Relaxed structures: P42/mnm IrO2(101) on I4/mmm Sr2ZnN2(110)

3 cells of IrO2(101) on 2 of Sr2ZnN2(110), with [10-1] along [1-10]; the film is strained by −0.8% and −4.7% in the plane and +2.3% along its normal. The learned potential PET-MAD placed the film on the substrate, for up to three pairs of terminations. DFT then relaxed up to 6 Å on each side of the interface, with the rest of the substrate held and the rest of the film rigid, and the same atoms of each slab alone.

The interface (30 Ir, 36 N, 60 O, 36 Sr and 18 Zn atoms), relaxed in r2SCAN+rVV10:
180
Lattice="5.4323 0 0 0 12.7838 0 0 0 50.4" pbc="T T F"
Zn 2.713 6.39 7.443
Zn 5.429 12.782 7.443
Sr 2.716 2.091 7.503
Sr 0.002 4.302 7.503
Sr 0 8.483 7.503
Sr 2.718 10.694 7.503
N 5.43 1.817 7.553
N 2.705 4.569 7.553
N 2.714 8.209 7.553
N 5.421 10.961 7.553
Zn 2.715 0 10.145
N 2.714 1.82 10.146
N 5.427 4.57 10.147
Zn 5.431 6.392 10.145
N 5.43 8.212 10.146
N 2.711 10.962 10.147
Sr 5.432 2.016 10.185
Sr 2.715 4.378 10.186
Sr 2.716 8.408 10.185
Sr 5.431 10.77 10.186
Zn 0 0 12.879
N 0 1.826 12.879
Sr 2.716 2.022 12.879
Sr 0 4.37 12.879
N 2.716 4.566 12.879
Zn 2.716 6.392 12.879
N 2.716 8.218 12.879
Sr 0 8.414 12.879
Sr 2.716 10.761 12.879
N 0 10.957 12.879
Zn 2.716 0 15.595
N 2.716 1.826 15.595
Sr 0 2.022 15.595
Sr 2.716 4.37 15.595
N 0 4.566 15.595
Zn 0 6.392 15.595
N 0 8.218 15.595
Sr 2.716 8.414 15.595
Sr 0 10.761 15.595
N 2.716 10.957 15.595
Zn 0 0 18.311
N 0 1.826 18.311
Sr 2.716 2.022 18.311
Sr 0 4.37 18.311
N 2.716 4.566 18.311
Zn 2.716 6.392 18.311
N 2.716 8.218 18.311
Sr 0 8.414 18.311
Sr 2.716 10.761 18.311
N 0 10.957 18.311
Zn 2.716 0 21.028
N 2.716 1.826 21.028
Sr 0 2.022 21.028
Sr 2.716 4.37 21.028
N 0 4.566 21.028
Zn 0 6.392 21.028
N 0 8.218 21.028
Sr 2.716 8.414 21.028
Sr 0 10.761 21.028
N 2.716 10.957 21.028
Zn 0 0 23.744
N 0 1.826 23.744
Sr 2.716 2.022 23.744
Sr 0 4.37 23.744
N 2.716 4.566 23.744
Zn 2.716 6.392 23.744
N 2.716 8.218 23.744
Sr 0 8.414 23.744
Sr 2.716 10.761 23.744
N 0 10.957 23.744
Zn 2.713 0.04 26.403
Zn 5.429 6.344 26.403
N 0.013 8.156 26.356
Sr 2.72 8.428 26.435
Sr 0.004 10.74 26.435
N 2.729 11.011 26.357
N 2.703 1.865 26.47
Sr 5.414 1.988 26.491
Sr 2.697 4.396 26.493
N 5.419 4.519 26.471
Sr 5.418 8.357 28.995
N 2.808 8.473 29.028
N 0.092 10.688 29.028
Sr 2.702 10.804 28.995
Sr 2.63 1.972 29.103
Sr 5.346 4.405 29.104
Zn 2.72 6.579 29.13
Zn 0.004 12.582 29.13
N 0.027 1.628 29.232
N 2.743 4.749 29.232
O 4.035 3.013 30.681
O 1.319 3.363 30.681
O 4.122 7.031 30.673
O 1.323 7.433 30.708
O 4.04 11.728 30.708
O 1.405 12.129 30.673
Ir 2.877 8.407 31.299
Ir 0.161 10.753 31.299
Ir 0.12 2.12 31.461
Ir 2.836 4.256 31.461
Ir 2.856 0.035 31.657
Ir 0.139 6.341 31.657
O 4.466 9.324 32.138
O 1.75 9.835 32.138
O 4.414 0.868 32.429
O 1.642 1.292 32.412
O 4.359 5.084 32.411
O 1.697 5.508 32.429
O 0.302 2.948 33.334
O 3.018 3.428 33.334
O 3.021 7.736 33.283
O 0.305 11.423 33.283
O 0.325 7.186 33.416
O 3.042 11.971 33.415
Ir 4.604 8.55 34.09
Ir 1.888 10.61 34.09
Ir 1.876 2.136 34.175
Ir 4.592 4.24 34.176
Ir 1.925 6.392 34.188
Ir 4.642 12.767 34.188
O 0.751 0.826 35.028
O 3.467 1.292 35.025
O 0.751 5.083 35.025
O 3.467 5.549 35.028
O 0.757 9.333 34.982
O 3.474 9.826 34.982
O 4.776 7.709 35.933
O 2.06 11.451 35.933
O 2.09 2.966 35.961
O 4.806 3.409 35.961
O 2.09 7.231 35.964
O 4.806 11.928 35.965
Ir 3.647 2.122 36.808
Ir 0.93 4.253 36.808
Ir 3.647 6.383 36.808
Ir 0.93 8.515 36.808
Ir 3.647 10.645 36.808
Ir 0.93 12.776 36.808
O 2.498 0.836 37.659
O 5.22 1.274 37.662
O 2.498 5.097 37.659
O 5.22 5.536 37.662
O 2.498 9.358 37.659
O 5.22 9.797 37.662
O 3.855 2.967 38.595
O 1.14 3.406 38.596
O 3.855 7.228 38.595
O 1.14 7.667 38.596
O 3.855 11.49 38.595
O 1.14 11.929 38.596
Ir 5.419 2.14 39.466
Ir 2.703 4.233 39.466
Ir 5.419 6.402 39.466
Ir 2.703 8.494 39.466
Ir 5.419 10.663 39.466
Ir 2.703 12.755 39.466
O 4.273 0.821 40.281
O 1.558 1.29 40.281
O 4.273 5.082 40.281
O 1.558 5.552 40.281
O 4.273 9.344 40.281
O 1.558 9.813 40.281
O 0.217 2.99 41.258
O 2.933 3.382 41.259
O 0.217 7.252 41.258
O 2.933 7.644 41.259
O 0.217 11.513 41.258
O 2.933 11.905 41.259
Ir 4.501 0.104 42.101
Ir 1.786 2.006 42.102
Ir 4.501 4.366 42.101
Ir 1.786 6.267 42.102
Ir 4.501 8.627 42.101
Ir 1.786 10.528 42.102
O 0.575 0.839 42.971
O 3.292 1.281 42.971
O 0.575 5.1 42.971
O 3.292 5.542 42.971
O 0.575 9.361 42.971
O 3.292 9.803 42.971

The strained slab of P42/mnm IrO2(101) alone (30 Ir and 60 O atoms), relaxed in r2SCAN+rVV10:
90
Lattice="5.4323 0 0 0 12.7838 0 0 0 25.6" pbc="T T F"
O 4.048 2.962 6.683
O 1.331 3.409 6.683
O 4.048 7.223 6.683
O 1.331 7.67 6.683
O 4.048 11.485 6.684
O 1.331 11.932 6.683
Ir 0.115 2.215 7.512
Ir 2.831 4.154 7.512
Ir 0.115 6.476 7.512
Ir 2.831 8.415 7.512
Ir 0.116 10.737 7.512
Ir 2.831 12.676 7.512
O 4.416 0.841 8.336
O 1.7 1.266 8.336
O 4.416 5.102 8.336
O 1.7 5.528 8.336
O 4.416 9.364 8.336
O 1.7 9.789 8.336
O 0.352 2.951 9.317
O 3.068 3.419 9.317
O 0.352 7.212 9.317
O 3.068 7.68 9.317
O 0.352 11.473 9.317
O 3.068 11.941 9.317
Ir 4.629 0.008 10.138
Ir 1.913 2.099 10.138
Ir 4.629 4.269 10.138
Ir 1.913 6.36 10.138
Ir 4.629 8.531 10.138
Ir 1.913 10.621 10.138
O 0.757 0.828 11.014
O 3.474 1.279 11.014
O 0.757 5.089 11.014
O 3.474 5.541 11.014
O 0.757 9.351 11.014
O 3.474 9.802 11.014
O 2.095 2.955 11.942
O 4.811 3.413 11.942
O 2.095 7.217 11.942
O 4.811 7.674 11.942
O 2.095 11.478 11.942
O 4.811 11.935 11.942
Ir 3.658 2.118 12.801
Ir 0.941 4.25 12.802
Ir 3.658 6.38 12.801
Ir 0.941 8.511 12.802
Ir 3.658 10.641 12.801
Ir 0.941 12.772 12.802
O 2.509 0.832 13.652
O 5.231 1.271 13.655
O 2.509 5.093 13.652
O 5.231 5.532 13.655
O 2.509 9.355 13.652
O 5.231 9.793 13.655
O 3.866 2.964 14.588
O 1.151 3.403 14.589
O 3.866 7.225 14.588
O 1.151 7.664 14.589
O 3.866 11.486 14.588
O 1.151 11.925 14.589
Ir 5.43 2.137 15.459
Ir 2.714 4.229 15.459
Ir 5.43 6.398 15.459
Ir 2.714 8.491 15.459
Ir 5.43 10.66 15.459
Ir 2.714 12.752 15.459
O 4.284 0.818 16.273
O 1.568 1.287 16.274
O 4.284 5.079 16.273
O 1.568 5.548 16.274
O 4.284 9.34 16.273
O 1.568 9.809 16.274
O 0.228 2.987 17.251
O 2.944 3.379 17.252
O 0.228 7.248 17.251
O 2.944 7.64 17.252
O 0.228 11.509 17.251
O 2.944 11.901 17.252
Ir 4.512 0.101 18.094
Ir 1.797 2.002 18.095
Ir 4.512 4.362 18.094
Ir 1.797 6.263 18.095
Ir 4.512 8.623 18.094
Ir 1.797 10.525 18.095
O 0.586 0.835 18.964
O 3.303 1.277 18.964
O 0.586 5.097 18.964
O 3.303 5.538 18.964
O 0.586 9.358 18.964
O 3.303 9.8 18.964
